Relaxed structures from a DFT study of BCl3 adsorbed on hydroxylated wurtzite ZnO(0001), with 5.6 bridging OH per nm²

They can include metastable forms and reference structures, such as a clean host or a free molecule. Learned potentials proposed many of the starting structures, and made any amorphous part.

A slab (BCl3H12O54Zn48), relaxed in r2SCAN+rVV10 with the first 54 atoms held:
118
Lattice="11.174 0 0 -5.587 9.677 0 0 0 33" pbc="T T F"
H 0.863 1.576 5
H 6.45 1.576 5
H 0.863 4.802 5
H 6.45 4.801 5
H 0.863 8.027 5
H 6.45 8.027 5
O 0.86 1.577 5.964
O 6.447 1.577 5.964
O 3.672 3.197 5.997
O 9.259 3.197 5.997
O 0.86 4.803 5.964
O 6.447 4.803 5.964
O -1.915 6.423 5.997
O 3.672 6.423 5.997
O 0.86 8.028 5.964
O 6.447 8.029 5.964
O -1.915 9.648 5.997
O 3.672 9.649 5.997
Zn 4.475 1.585 6.592
Zn 10.062 1.585 6.592
Zn 1.898 3.19 6.626
Zn 7.486 3.19 6.626
Zn -1.112 4.81 6.592
Zn 4.475 4.81 6.592
Zn -3.688 6.416 6.626
Zn 1.899 6.416 6.626
Zn -1.112 8.036 6.592
Zn 4.475 8.036 6.592
Zn -3.688 9.642 6.626
Zn 1.898 9.642 6.626
O 4.606 1.587 8.586
O 10.193 1.587 8.586
O 1.752 3.179 8.559
O 7.339 3.179 8.559
O -0.981 4.812 8.586
O 4.606 4.812 8.586
O 1.752 6.405 8.559
O 7.339 6.405 8.559
O -0.981 8.038 8.586
O 4.606 8.038 8.586
O -3.836 9.63 8.559
O 1.752 9.63 8.559
Zn 3.638 3.2 9.166
Zn 9.225 3.2 9.166
Zn -1.949 6.425 9.166
Zn 3.638 6.425 9.166
Zn -1.949 9.651 9.166
Zn 3.638 9.651 9.166
Zn 0.864 1.565 9.272
Zn 6.451 1.565 9.272
Zn 0.864 4.791 9.272
Zn 6.451 4.79 9.272
Zn 0.864 8.016 9.272
Zn 6.451 8.016 9.272
O 3.651 3.179 11.125
O 9.22 3.205 11.143
O 3.621 6.465 11.137
O -2.009 9.658 11.125
O 3.569 9.665 11.148
O 0.88 1.558 11.221
O 6.463 1.569 11.207
O 6.453 4.844 11.194
O -1.955 6.369 11.15
O 0.859 8.021 11.213
O 6.44 8 11.246
O 0.873 4.789 11.252
Zn 10.148 1.577 11.736
Zn 4.559 4.825 11.7
Zn -1.056 8.037 11.682
Zn 4.577 1.554 11.771
Zn 7.357 3.214 11.818
Zn -1.022 4.781 11.849
Zn 4.539 8.085 11.791
Zn 1.835 3.162 11.852
Zn 1.803 6.426 11.869
Zn 7.407 6.399 11.935
Zn -3.812 9.611 11.917
Zn 1.742 9.635 11.939
O 4.501 4.856 13.622
O -1.114 8.071 13.596
O 4.622 1.502 13.701
O 10.209 1.595 13.68
O 7.327 3.337 13.741
O 1.931 3.131 13.836
O 4.472 8.214 13.761
O -0.97 4.712 13.863
O 1.831 6.436 13.863
O 7.474 6.391 13.922
O -3.875 9.565 13.914
O 1.624 9.584 13.921
Zn 3.832 3.162 14.347
Zn 0.951 4.742 14.341
Zn 3.73 6.487 14.339
Zn 9.105 0.14 14.421
Zn 0.858 1.573 14.415
Zn 9.159 3.111 14.353
Zn -1.805 6.432 14.43
Zn 0.664 7.947 14.429
Zn -1.946 9.642 14.409
Zn 6.277 4.84 14.544
Zn 6.322 7.928 14.452
Zn 6.446 1.722 14.589
O 5.364 6.455 15.639
O 8.329 1.695 15.654
O 5.394 3.224 15.675
O -0.405 6.878 15.87
O 0.466 2.173 16.264
O 1.104 4.816 16.354
H 0.449 5.55 16.505
H -0.771 7.56 16.457
Cl 3.93 0.042 16.635
H 8.347 1.712 16.617
H 5.231 3.114 16.617
H 5.312 6.492 16.599
H 0.756 3.951 16.652
Cl 5.145 9.331 16.834
B -0.186 1.45 17.109
Cl -0.953 2.071 18.592

A slab (BCl3H12O54Zn48), relaxed in r2SCAN+rVV10 with the first 54 atoms held:
118
Lattice="11.174 0 0 -5.587 9.677 0 0 0 33" pbc="T T F"
H 0.863 1.576 5
H 6.45 1.576 5
H 0.863 4.802 5
H 6.45 4.801 5
H 0.863 8.027 5
H 6.45 8.027 5
O 0.86 1.577 5.964
O 6.447 1.577 5.964
O 3.672 3.197 5.997
O 9.259 3.197 5.997
O 0.86 4.803 5.964
O 6.447 4.803 5.964
O -1.915 6.423 5.997
O 3.672 6.423 5.997
O 0.86 8.028 5.964
O 6.447 8.029 5.964
O -1.915 9.648 5.997
O 3.672 9.649 5.997
Zn 4.475 1.585 6.592
Zn 10.062 1.585 6.592
Zn 1.898 3.19 6.626
Zn 7.486 3.19 6.626
Zn -1.112 4.81 6.592
Zn 4.475 4.81 6.592
Zn -3.688 6.416 6.626
Zn 1.899 6.416 6.626
Zn -1.112 8.036 6.592
Zn 4.475 8.036 6.592
Zn -3.688 9.642 6.626
Zn 1.898 9.642 6.626
O 4.606 1.587 8.586
O 10.193 1.587 8.586
O 1.752 3.179 8.559
O 7.339 3.179 8.559
O -0.981 4.812 8.586
O 4.606 4.812 8.586
O 1.752 6.405 8.559
O 7.339 6.405 8.559
O -0.981 8.038 8.586
O 4.606 8.038 8.586
O -3.836 9.63 8.559
O 1.752 9.63 8.559
Zn 3.638 3.2 9.166
Zn 9.225 3.2 9.166
Zn -1.949 6.425 9.166
Zn 3.638 6.425 9.166
Zn -1.949 9.651 9.166
Zn 3.638 9.651 9.166
Zn 0.864 1.565 9.272
Zn 6.451 1.565 9.272
Zn 0.864 4.791 9.272
Zn 6.451 4.79 9.272
Zn 0.864 8.016 9.272
Zn 6.451 8.016 9.272
O 3.604 3.225 11.132
O -1.978 6.393 11.147
O 3.609 6.431 11.115
O -1.996 9.661 11.14
O 3.588 9.652 11.13
O 0.908 1.565 11.241
O 6.394 1.561 11.201
O 9.229 3.182 11.164
O 0.908 4.832 11.219
O 6.449 4.806 11.225
O 0.85 8.034 11.204
O 6.484 7.998 11.242
Zn 10.187 1.533 11.719
Zn -0.97 4.823 11.733
Zn -1.044 8.043 11.718
Zn 4.556 8.028 11.711
Zn 4.505 1.609 11.792
Zn 7.34 3.154 11.791
Zn 4.533 4.831 11.771
Zn 1.804 3.217 11.935
Zn 7.393 6.382 11.937
Zn 1.813 6.463 11.924
Zn -3.788 9.611 11.948
Zn 1.747 9.646 11.888
O -1.128 8.028 13.641
O 4.554 8.085 13.629
O 10.205 1.523 13.708
O 4.409 1.672 13.724
O -0.92 4.736 13.71
O 4.568 4.91 13.703
O 7.3 0.03 13.835
O 7.398 3.086 13.763
Zn 9.271 3.15 13.95
O 1.763 3.252 13.9
O 1.843 6.604 13.868
O 7.433 6.276 13.98
O -3.815 9.543 13.975
Zn 3.579 9.632 14.275
Zn 0.878 1.59 14.423
Zn 6.371 4.644 14.397
Zn -1.811 6.365 14.381
Zn 6.345 7.901 14.431
Zn -1.877 9.664 14.422
Zn 3.726 6.487 14.538
Zn 0.67 8.082 14.548
Zn 6.227 1.567 14.58
Zn 3.682 3.335 14.556
Zn 0.919 4.982 14.596
O 5.578 3.247 15.682
O -0.265 6.388 15.689
O -0.2 9.598 15.683
O 5.178 7.196 15.928
O 0.361 1.638 16.331
Cl 2.703 4.868 16.339
O 3.932 9.51 16.278
H 4.41 8.637 16.361
H 10.187 0.53 16.477
H 5.454 3.304 16.634
H -0.275 6.342 16.649
H -0.286 9.567 16.64
H 5.438 6.645 16.672
Cl 2.981 1.299 16.995
B 1.215 1.659 17.306
Cl 0.809 1.953 19.003

A slab (BCl3H12O54Zn48), relaxed in r2SCAN+rVV10 with the first 54 atoms held:
118
Lattice="11.174 0 0 -5.587 9.677 0 0 0 33" pbc="T T F"
H 0.863 1.576 5
H 6.45 1.576 5
H 0.863 4.802 5
H 6.45 4.801 5
H 0.863 8.027 5
H 6.45 8.027 5
O 0.86 1.577 5.964
O 6.447 1.577 5.964
O 3.672 3.197 5.997
O 9.259 3.197 5.997
O 0.86 4.803 5.964
O 6.447 4.803 5.964
O -1.915 6.423 5.997
O 3.672 6.423 5.997
O 0.86 8.028 5.964
O 6.447 8.029 5.964
O -1.915 9.648 5.997
O 3.672 9.649 5.997
Zn 4.475 1.585 6.592
Zn 10.062 1.585 6.592
Zn 1.898 3.19 6.626
Zn 7.486 3.19 6.626
Zn -1.112 4.81 6.592
Zn 4.475 4.81 6.592
Zn -3.688 6.416 6.626
Zn 1.899 6.416 6.626
Zn -1.112 8.036 6.592
Zn 4.475 8.036 6.592
Zn -3.688 9.642 6.626
Zn 1.898 9.642 6.626
O 4.606 1.587 8.586
O 10.193 1.587 8.586
O 1.752 3.179 8.559
O 7.339 3.179 8.559
O -0.981 4.812 8.586
O 4.606 4.812 8.586
O 1.752 6.405 8.559
O 7.339 6.405 8.559
O -0.981 8.038 8.586
O 4.606 8.038 8.586
O -3.836 9.63 8.559
O 1.752 9.63 8.559
Zn 3.638 3.2 9.166
Zn 9.225 3.2 9.166
Zn -1.949 6.425 9.166
Zn 3.638 6.425 9.166
Zn -1.949 9.651 9.166
Zn 3.638 9.651 9.166
Zn 0.864 1.565 9.272
Zn 6.451 1.565 9.272
Zn 0.864 4.791 9.272
Zn 6.451 4.79 9.272
Zn 0.864 8.016 9.272
Zn 6.451 8.016 9.272
O 3.614 3.181 11.12
O 9.205 3.22 11.13
O -2.007 6.433 11.127
O 3.603 6.408 11.133
O -2.02 9.656 11.121
O 3.578 9.651 11.145
O 0.862 1.568 11.208
O 6.487 1.586 11.243
O 0.887 4.778 11.235
O 6.474 4.824 11.223
O 0.901 8.021 11.248
O 6.447 8.005 11.215
Zn 4.561 1.568 11.698
Zn 10.141 1.589 11.72
Zn -1.029 4.841 11.713
Zn 4.569 4.792 11.711
Zn -1.039 8.047 11.658
Zn 4.554 8.035 11.727
Zn 1.809 3.141 11.913
Zn 7.397 3.23 11.908
Zn 1.805 6.381 11.912
Zn -3.852 9.624 11.922
Zn 7.367 6.432 11.987
Zn 1.783 9.649 11.959
O 4.583 1.511 13.633
O 10.096 1.625 13.642
O 4.543 4.742 13.637
O 4.477 8.033 13.649
O -1.02 8.112 13.58
O -1.008 4.937 13.656
O 1.861 3.092 13.888
O 7.454 3.29 13.901
O -3.895 9.613 13.881
O 1.811 6.319 13.957
O 7.401 6.448 13.971
O 1.727 9.66 14.048
Zn -2.012 9.656 14.239
Zn -1.822 3.281 14.326
Zn 3.745 6.376 14.33
Zn 6.359 1.718 14.424
Zn 3.753 3.117 14.393
Zn 0.787 4.656 14.39
Zn -1.873 6.533 14.38
Zn 0.759 7.936 14.37
Zn 3.688 9.675 14.357
Zn 6.292 4.847 14.589
Zn 0.684 1.538 14.657
Zn 6.243 8.049 14.701
O 10.762 0.018 15.703
O 5.411 3.091 15.672
O -0.245 3.344 15.665
O 5.27 6.369 15.7
O -0.46 7.083 15.839
H -0.985 8.502 16.201
O -1.354 9.452 16.169
H 5.263 2.921 16.608
H -0.274 3.325 16.626
H -0.22 6.587 16.628
H 5.194 6.366 16.658
H 5.175 9.666 16.663
Cl 2.372 1.63 16.8
Cl -3.587 8.222 17.136
B -2.305 9.656 17.194
Cl 3.991 0.077 18.875

A slab (BCl3H12O54Zn48), relaxed in r2SCAN+rVV10 with the first 54 atoms held:
118
Lattice="11.174 0 0 -5.587 9.677 0 0 0 33" pbc="T T F"
H 0.863 1.576 5
H 6.45 1.576 5
H 0.863 4.802 5
H 6.45 4.801 5
H 0.863 8.027 5
H 6.45 8.027 5
O 0.86 1.577 5.964
O 6.447 1.577 5.964
O 3.672 3.197 5.997
O 9.259 3.197 5.997
O 0.86 4.803 5.964
O 6.447 4.803 5.964
O -1.915 6.423 5.997
O 3.672 6.423 5.997
O 0.86 8.028 5.964
O 6.447 8.029 5.964
O -1.915 9.648 5.997
O 3.672 9.649 5.997
Zn 4.475 1.585 6.592
Zn 10.062 1.585 6.592
Zn 1.898 3.19 6.626
Zn 7.486 3.19 6.626
Zn -1.112 4.81 6.592
Zn 4.475 4.81 6.592
Zn -3.688 6.416 6.626
Zn 1.899 6.416 6.626
Zn -1.112 8.036 6.592
Zn 4.475 8.036 6.592
Zn -3.688 9.642 6.626
Zn 1.898 9.642 6.626
O 4.606 1.587 8.586
O 10.193 1.587 8.586
O 1.752 3.179 8.559
O 7.339 3.179 8.559
O -0.981 4.812 8.586
O 4.606 4.812 8.586
O 1.752 6.405 8.559
O 7.339 6.405 8.559
O -0.981 8.038 8.586
O 4.606 8.038 8.586
O -3.836 9.63 8.559
O 1.752 9.63 8.559
Zn 3.638 3.2 9.166
Zn 9.225 3.2 9.166
Zn -1.949 6.425 9.166
Zn 3.638 6.425 9.166
Zn -1.949 9.651 9.166
Zn 3.638 9.651 9.166
Zn 0.864 1.565 9.272
Zn 6.451 1.565 9.272
Zn 0.864 4.791 9.272
Zn 6.451 4.79 9.272
Zn 0.864 8.016 9.272
Zn 6.451 8.016 9.272
O 3.602 3.167 11.114
O 9.206 3.216 11.133
O 3.599 6.409 11.135
O -1.997 9.62 11.131
O 3.594 9.662 11.139
O 0.877 1.558 11.205
O 6.482 1.6 11.231
O 0.887 4.777 11.235
O 6.449 4.793 11.209
O -2.004 6.447 11.158
O 6.429 8.036 11.202
O 0.899 8.026 11.261
Zn 4.556 1.559 11.693
Zn 10.161 1.592 11.731
Zn -1.023 4.828 11.701
Zn 4.545 4.779 11.713
Zn 4.542 8.038 11.741
Zn -1.015 8.053 11.744
Zn 1.805 3.134 11.92
Zn 7.399 3.225 11.922
Zn 1.802 6.379 11.923
Zn 7.297 6.428 11.891
Zn -3.826 9.626 11.945
Zn 1.797 9.673 11.93
O 4.583 1.479 13.613
O 4.502 4.715 13.632
O 10.156 1.646 13.653
O -1.014 4.945 13.661
O -0.957 8.024 13.728
O 4.467 8.03 13.662
O 1.85 3.082 13.889
O 7.464 3.298 13.912
O 7.268 6.42 13.869
O -3.833 9.586 13.886
O 7.369 0.057 13.978
O 1.799 6.308 13.965
Zn -2.042 6.501 14.073
Zn 9.31 0.024 14.344
Zn 3.742 6.363 14.336
Zn 6.346 1.724 14.419
Zn 3.736 3.074 14.391
Zn -1.814 3.271 14.357
Zn 0.788 4.646 14.414
Zn 0.894 8.007 14.379
Zn -1.959 9.627 14.371
Zn 6.244 4.816 14.593
Zn 0.742 1.509 14.689
Zn 6.249 8.049 14.731
O 5.387 3.08 15.66
O -0.258 3.388 15.679
O 5.256 6.334 15.701
O 5.187 9.674 15.707
O 4.372 0.013 16.191
O 0.49 7.915 16.346
H -0.245 8.667 16.41
H 5.235 2.863 16.586
H -0.294 3.458 16.637
H 10.793 0.016 16.667
H 5.194 6.322 16.661
Cl 2.209 1.586 16.846
Cl -3.373 8.056 16.83
H 1.14 8.084 17.033
B 3.401 0.018 17.122
Cl -1.706 9.67 18.881

A slab (BCl3H12O54Zn48), relaxed in r2SCAN+rVV10 with the first 54 atoms held:
118
Lattice="11.174 0 0 -5.587 9.677 0 0 0 33" pbc="T T F"
H 0.863 1.576 5
H 6.45 1.576 5
H 0.863 4.802 5
H 6.45 4.801 5
H 0.863 8.027 5
H 6.45 8.027 5
O 0.86 1.577 5.964
O 6.447 1.577 5.964
O 3.672 3.197 5.997
O 9.259 3.197 5.997
O 0.86 4.803 5.964
O 6.447 4.803 5.964
O -1.915 6.423 5.997
O 3.672 6.423 5.997
O 0.86 8.028 5.964
O 6.447 8.029 5.964
O -1.915 9.648 5.997
O 3.672 9.649 5.997
Zn 4.475 1.585 6.592
Zn 10.062 1.585 6.592
Zn 1.898 3.19 6.626
Zn 7.486 3.19 6.626
Zn -1.112 4.81 6.592
Zn 4.475 4.81 6.592
Zn -3.688 6.416 6.626
Zn 1.899 6.416 6.626
Zn -1.112 8.036 6.592
Zn 4.475 8.036 6.592
Zn -3.688 9.642 6.626
Zn 1.898 9.642 6.626
O 4.606 1.587 8.586
O 10.193 1.587 8.586
O 1.752 3.179 8.559
O 7.339 3.179 8.559
O -0.981 4.812 8.586
O 4.606 4.812 8.586
O 1.752 6.405 8.559
O 7.339 6.405 8.559
O -0.981 8.038 8.586
O 4.606 8.038 8.586
O -3.836 9.63 8.559
O 1.752 9.63 8.559
Zn 3.638 3.2 9.166
Zn 9.225 3.2 9.166
Zn -1.949 6.425 9.166
Zn 3.638 6.425 9.166
Zn -1.949 9.651 9.166
Zn 3.638 9.651 9.166
Zn 0.864 1.565 9.272
Zn 6.451 1.565 9.272
Zn 0.864 4.791 9.272
Zn 6.451 4.79 9.272
Zn 0.864 8.016 9.272
Zn 6.451 8.016 9.272
O 3.624 3.229 11.129
O 9.204 3.155 11.135
O -1.991 6.4 11.124
O 3.603 6.436 11.133
O 3.597 9.609 11.149
O -2 9.659 11.131
O 0.888 1.608 11.241
O 6.465 1.567 11.217
O 0.868 4.808 11.205
O 6.482 4.766 11.229
O 0.84 8.042 11.205
O 6.471 8.033 11.254
Zn 10.147 1.54 11.725
Zn 4.559 1.597 11.7
Zn -1.031 4.788 11.711
Zn 4.575 4.841 11.737
Zn -1.056 8.028 11.71
Zn 4.563 8.016 11.79
Zn 7.398 3.149 11.93
Zn 1.819 3.24 11.907
Zn 1.765 6.434 11.882
Zn 7.379 6.386 11.906
Zn 1.763 9.626 11.926
Zn -3.798 9.668 11.924
O 4.514 1.633 13.625
O -1.058 4.74 13.637
O -1.172 8.021 13.633
O 10.17 1.435 13.679
O 4.615 4.931 13.674
O 1.709 6.472 13.819
O 4.605 7.99 13.758
O 7.465 3.07 13.925
O 1.881 3.328 13.9
O 7.379 6.327 13.903
O 1.725 9.605 13.902
O 1.777 0.068 13.959
Zn 3.711 0.01 14.339
Zn 3.605 9.571 14.335
Zn 0.805 1.747 14.393
Zn 9.365 3.1 14.351
Zn 3.779 3.292 14.358
Zn -1.883 6.355 14.37
Zn 3.581 6.426 14.397
Zn 6.463 8.006 14.394
Zn 6.398 4.664 14.482
Zn 6.259 1.535 14.586
Zn 0.71 4.877 14.573
Zn 0.613 8.011 14.556
O -0.193 3.073 15.661
O 5.369 3.237 15.662
O -0.292 6.393 15.672
O -0.313 9.652 15.687
O 6.336 8.145 16.353
O 3.916 9.34 16.373
H 4.857 9.05 16.484
H -0.273 2.959 16.613
H 5.264 3.434 16.599
Cl 3.339 6.214 16.641
H -0.354 6.37 16.631
H -0.428 9.664 16.641
H 3.445 8.531 16.654
Cl 7.391 5.666 16.975
B 6.565 7.288 17.295
Cl 6.196 7.554 19.005

A slab (BCl3H12O54Zn48), relaxed in r2SCAN+rVV10 with the first 54 atoms held:
118
Lattice="11.174 0 0 -5.587 9.677 0 0 0 33" pbc="T T F"
H 0.863 1.576 5
H 6.45 1.576 5
H 0.863 4.802 5
H 6.45 4.801 5
H 0.863 8.027 5
H 6.45 8.027 5
O 0.86 1.577 5.964
O 6.447 1.577 5.964
O 3.672 3.197 5.997
O 9.259 3.197 5.997
O 0.86 4.803 5.964
O 6.447 4.803 5.964
O -1.915 6.423 5.997
O 3.672 6.423 5.997
O 0.86 8.028 5.964
O 6.447 8.029 5.964
O -1.915 9.648 5.997
O 3.672 9.649 5.997
Zn 4.475 1.585 6.592
Zn 10.062 1.585 6.592
Zn 1.898 3.19 6.626
Zn 7.486 3.19 6.626
Zn -1.112 4.81 6.592
Zn 4.475 4.81 6.592
Zn -3.688 6.416 6.626
Zn 1.899 6.416 6.626
Zn -1.112 8.036 6.592
Zn 4.475 8.036 6.592
Zn -3.688 9.642 6.626
Zn 1.898 9.642 6.626
O 4.606 1.587 8.586
O 10.193 1.587 8.586
O 1.752 3.179 8.559
O 7.339 3.179 8.559
O -0.981 4.812 8.586
O 4.606 4.812 8.586
O 1.752 6.405 8.559
O 7.339 6.405 8.559
O -0.981 8.038 8.586
O 4.606 8.038 8.586
O -3.836 9.63 8.559
O 1.752 9.63 8.559
Zn 3.638 3.2 9.166
Zn 9.225 3.2 9.166
Zn -1.949 6.425 9.166
Zn 3.638 6.425 9.166
Zn -1.949 9.651 9.166
Zn 3.638 9.651 9.166
Zn 0.864 1.565 9.272
Zn 6.451 1.565 9.272
Zn 0.864 4.791 9.272
Zn 6.451 4.79 9.272
Zn 0.864 8.016 9.272
Zn 6.451 8.016 9.272
O 9.207 3.189 11.142
O 3.631 6.453 11.129
O -1.922 9.6 11.128
O 3.601 9.664 11.139
O 0.886 1.573 11.215
O 6.439 1.613 11.208
O 3.608 3.187 11.162
O 0.866 4.753 11.249
O 6.427 4.845 11.203
O -1.961 6.408 11.168
O 0.896 8.031 11.223
O 6.406 7.991 11.2
Zn 4.552 1.561 11.755
Zn 10.159 1.573 11.753
Zn 7.359 3.243 11.836
Zn -1.039 4.79 11.794
Zn 4.541 4.832 11.766
Zn 1.817 6.393 11.838
Zn -0.988 7.999 11.796
Zn 4.537 8.065 11.829
Zn -3.788 9.586 11.762
Zn 7.363 0.008 11.872
Zn 1.805 3.148 11.945
Zn 7.366 6.428 11.928
O 4.534 1.487 13.71
O 10.22 1.585 13.7
O 4.437 4.858 13.698
O -3.742 9.488 13.673
O 7.27 0.12 13.844
O 7.336 3.363 13.779
O -1.028 4.723 13.785
O 1.808 6.33 13.796
O -0.87 7.957 13.773
O 4.468 8.189 13.776
O 7.388 6.448 13.884
O 1.808 3.063 14.016
Zn 9.187 3.126 14.349
Zn 0.839 4.745 14.329
Zn -1.908 9.53 14.284
Zn 0.853 1.335 14.41
Zn 3.758 3.164 14.369
Zn -1.924 6.384 14.4
Zn 0.972 8.027 14.398
Zn 9.141 0.096 14.473
Zn 6.37 1.778 14.461
Zn 3.686 6.523 14.531
Zn 6.25 4.888 14.562
Zn 6.304 8.035 14.596
O 5.365 3.141 15.671
O 5.416 6.428 15.711
O 0.708 0.013 15.944
Cl 8.702 1.827 16.271
O -1.452 6.553 16.291
Cl 2.35 7.888 16.305
O -2.252 9.215 16.278
O 0.333 4.952 16.381
H -3.232 9.341 16.389
H -2.019 8.29 16.517
H 0.048 0.126 16.638
H 5.36 3.031 16.626
H 5.336 6.46 16.668
H 0.929 4.589 17.045
B -0.557 5.891 16.97
Cl -0.34 6.058 18.741
